Relaxed structures: K2Ag2TiSe4

One point defect at a time was put into K2Ag2TiSe4: Ti vacancy; Ti-on-Ag antisite (site 2 of 2); Se-on-Ag antisite (site 2 of 2). The perfect cell has 36 atoms. Its lattice was held, and the atoms relaxed.

K2Ag2TiSe4 (C222), relaxed in r2SCAN:
{"group": "C222", "cell": {"a": 6.13, "b": 13.495, "c": 6.094}, "sites": [["Ag", "2a", 0, 0, 0], ["Ag", "2c", 0, 0.5, 0.5], ["K", "4k", 0.25, 0.25, 0.2583], ["Se", "8l", 0.2214, 0.3892, 0.7786], ["Ti", "2b", 0, 0.5, 0]]}

A neutral Ti vacancy in K2Ag2TiSe4 (C222), 36-atom cell, spin-polarized, relaxed in r2SCAN:
35
Lattice="-3.0648 6.7474 -6.0937 3.0648 -6.7474 -6.0937 -12.2592 0 0" pbc="T T T"
Se -4.445 -1.467 -10.851
Se -1.685 1.467 -10.851
Ag -9.194 0 -9.286
Ag -3.065 0 -9.141
K -10.688 -3.406 -7.693
K -7.701 3.406 -7.693
K -4.595 -3.517 -7.634
K -13.793 3.517 -7.634
Se -7.476 -5.188 -7.451
Se -7.85 -1.467 -7.477
Se -10.539 1.467 -7.477
Se -10.913 5.188 -7.451
Se -1.712 -1.496 -7.434
Se -4.417 1.496 -7.434
Ag -9.017 -6.736 -6.09
Ag -12.254 0.008 -6.094
Ti -9.194 0 -6.094
Ag -6.135 -0.008 -6.094
Ti -3.065 0 -6.092
Ag -9.372 6.736 -6.09
Se -4.784 -5.2 -4.74
Se -10.538 -1.465 -4.722
Se -4.419 -1.497 -4.741
Se -7.851 1.465 -4.722
Se -1.711 1.497 -4.741
Se -13.604 5.2 -4.74
K -7.667 -3.483 -4.543
K -1.567 -3.439 -4.508
K -4.562 3.439 -4.508
K -10.721 3.483 -4.543
Ag -3.065 0 -3.045
Ag -9.194 0 -2.895
Se -1.675 -1.459 -1.34
Se -4.454 1.459 -1.34
Ti -3.065 0 -0.002

A neutral Ti vacancy in K2Ag2TiSe4 (C222), 36-atom cell, spin-polarized, relaxed in PBEsol (doubtful):
35
Lattice="-3.0169 6.6197 -6.0052 3.0169 -6.6197 -6.0052 -12.0676 0 0" pbc="T T T"
Se -4.388 -1.463 -10.67
Se -1.646 1.463 -10.67
Ag -9.051 0 -9.134
Ag -3.017 0 -8.999
K -10.524 -3.336 -7.59
K -7.577 3.336 -7.59
K -4.52 -3.467 -7.519
K -13.582 3.467 -7.519
Se -7.367 -5.061 -7.358
Se -7.694 -1.457 -7.401
Se -10.407 1.457 -7.401
Se -10.734 5.061 -7.358
Se -1.664 -1.488 -7.335
Se -4.369 1.488 -7.335
Ag -8.906 -6.578 -6.017
Ag -12.063 0.011 -6.005
Ti -9.051 0 -6.013
Ag -6.038 -0.011 -6.005
Ti -3.017 0 -5.998
Ag -9.195 6.578 -6.017
Se -4.662 -5.115 -4.646
Se -10.391 -1.455 -4.643
Se -4.38 -1.494 -4.65
Se -7.711 1.455 -4.643
Se -1.654 1.494 -4.65
Se -13.439 5.115 -4.646
K -7.525 -3.418 -4.469
K -10.576 3.418 -4.469
K -1.553 -3.39 -4.435
K -4.48 3.39 -4.435
Ag -3.017 0 -3.008
Ag -9.051 0 -2.868
Se -1.621 -1.438 -1.342
Se -4.412 1.438 -1.342
Ti -3.017 0 0.001

A neutral Ti-on-Ag antisite (site 2 of 2) in K2Ag2TiSe4 (C222), 36-atom cell, spin-polarized, relaxed in r2SCAN:
36
Lattice="-3.0648 6.7474 -6.0937 3.0648 -6.7474 -6.0937 -12.2592 0 0" pbc="T T T"
Ti -3.065 0 -12.169
Ag -12.24 0.019 -12.146
Ti -9.194 0 -12.135
Ag -6.149 -0.019 -12.146
Se -4.411 -1.501 -10.824
Se -1.718 1.501 -10.824
Se -10.567 -1.455 -10.615
Se -7.822 1.455 -10.615
Ti -9.194 0 -9.15
Ag -3.065 0 -9.134
K -4.565 -3.444 -7.672
Se -7.822 -1.437 -7.672
Se -10.567 1.437 -7.672
K -1.564 3.444 -7.672
K 1.569 -3.468 -7.648
K -7.698 3.468 -7.648
Se -7.464 -5.221 -7.399
Se -1.724 -1.517 -7.449
Se -4.405 1.517 -7.449
Se -10.925 5.221 -7.399
Ag -12.244 -0.031 -6.141
Ti -9.194 0 -6.135
Ag -6.145 0.031 -6.141
Ti -3.065 0 -6.112
Se -10.53 -1.517 -4.777
Se -4.451 -1.475 -4.766
Se -7.859 1.517 -4.777
Se -1.679 1.475 -4.766
K -7.602 -3.232 -4.558
K -10.787 3.232 -4.558
K -1.53 -3.358 -4.506
K -4.599 3.358 -4.506
Ag -3.065 0 -3.05
Ag -9.194 0 -3.039
Se -1.682 -1.473 -1.335
Se -4.447 1.473 -1.335

A neutral Ti-on-Ag antisite (site 2 of 2) in K2Ag2TiSe4 (C222), 36-atom cell, spin-polarized, relaxed in PBEsol:
36
Lattice="-3.0169 6.6197 -6.0052 3.0169 -6.6197 -6.0052 -12.0676 0 0" pbc="T T T"
Ag -12.05 0.022 -11.969
Ti -9.051 0 -11.98
Ag -6.051 -0.022 -11.969
Ti -3.017 0 -11.99
Se -4.364 -1.494 -10.647
Se -1.67 1.494 -10.647
Se -10.409 -1.445 -10.476
Se -7.692 1.445 -10.476
Ti -9.051 0 -9.013
Ag -3.017 0 -9.002
K -4.491 -3.377 -7.55
K -1.543 3.377 -7.55
K 1.526 -3.388 -7.545
Se -7.692 -1.437 -7.547
Se -10.41 1.437 -7.547
K -7.56 3.388 -7.545
Se -1.669 -1.502 -7.359
Se -4.364 1.502 -7.359
Se -7.369 -5.112 -7.325
Se -10.732 5.112 -7.325
Ag -12.053 -0.018 -6.046
Ti -9.051 0 -6.036
Ag -6.048 0.018 -6.046
Ti -3.017 0 -6.022
Se -10.389 -1.5 -4.684
Se -4.395 -1.469 -4.675
Se -7.712 1.5 -4.684
Se -1.639 1.469 -4.675
K -7.497 -3.19 -4.494
K -10.604 3.19 -4.494
K -1.504 -3.292 -4.437
K -4.53 3.292 -4.437
Ag -9.051 0 -3.001
Ag -3.017 0 -3.003
Se -1.636 -1.463 -1.331
Se -4.398 1.463 -1.331

A neutral Se-on-Ag antisite (site 2 of 2) in K2Ag2TiSe4 (C222), 36-atom cell, spin-polarized, relaxed in r2SCAN:
36
Lattice="-3.0648 6.7474 -6.0937 3.0648 -6.7474 -6.0937 -12.2592 0 0" pbc="T T T"
Ti -3.065 0 -12.171
Se -4.461 -1.461 -10.824
Se -1.669 1.461 -10.824
Se -9.194 0 -9.889
Ag -3.065 0 -9.123
K -4.695 -3.214 -7.721
K -13.694 3.214 -7.721
K -10.737 -3.296 -7.628
K -7.652 3.296 -7.628
Se -7.504 -5.218 -7.431
Se -1.307 -5.211 -7.429
Se -1.713 -1.495 -7.413
Se -4.417 1.495 -7.413
Se -10.885 5.218 -7.431
Se -4.823 5.211 -7.429
Se -7.856 -1.455 -7.309
Se -10.533 1.455 -7.309
Ti -3.065 0 -6.057
Ti -9.194 0 -5.954
Ag -6.137 0.037 -6.034
Ag 0.008 -0.037 -6.034
Se -4.568 -5.009 -4.885
Se -13.821 5.009 -4.885
Se -4.431 -1.471 -4.704
Se -1.699 1.471 -4.704
Se -10.561 -1.527 -4.641
Se -7.827 1.527 -4.641
K -7.629 -3.412 -4.477
K -1.482 -3.333 -4.486
K -4.648 3.333 -4.486
K -10.76 3.412 -4.477
Ag -9.194 0 -2.998
Ag -3.065 0 -3.014
Ag -6.107 0.024 -0.077
Ag -0.023 -0.024 -0.077
Ti -9.194 0 -0.048

A neutral Se-on-Ag antisite (site 2 of 2) in K2Ag2TiSe4 (C222), 36-atom cell, spin-polarized, relaxed in PBEsol:
36
Lattice="-3.0169 6.6197 -6.0052 3.0169 -6.6197 -6.0052 -12.0676 0 0" pbc="T T T"
Ti -3.017 0 -12.001
Se -4.408 -1.455 -10.655
Se -1.626 1.455 -10.655
Se -9.051 0 -9.704
Ag -3.017 0 -8.996
K -4.612 -3.163 -7.614
K -13.49 3.163 -7.614
K -10.571 -3.237 -7.524
K -7.53 3.237 -7.524
Se -7.407 -5.101 -7.337
Se -1.314 -5.098 -7.344
Se -1.662 -1.482 -7.329
Se -4.372 1.482 -7.329
Se -10.694 5.101 -7.337
Se -4.72 5.098 -7.344
Se -7.726 -1.437 -7.229
Se -10.375 1.437 -7.229
Ti -3.017 0 -5.975
Ti -9.051 0 -5.854
Ag -6.041 0.031 -5.947
Ag 0.008 -0.031 -5.947
Se -4.49 -4.886 -4.804
Se -13.611 4.886 -4.804
Se -10.422 -1.515 -4.551
Se -4.378 -1.469 -4.625
Se -7.679 1.515 -4.551
Se -1.656 1.469 -4.625
K -7.513 -3.345 -4.409
K -1.455 -3.27 -4.422
K -10.589 3.345 -4.409
K -4.579 3.27 -4.422
Ag -3.017 0 -2.977
Ag -9.051 0 -2.948
Ag -6.017 0.028 -0.057
Ag -0.017 -0.028 -0.057
Ti -9.051 0 -0.041
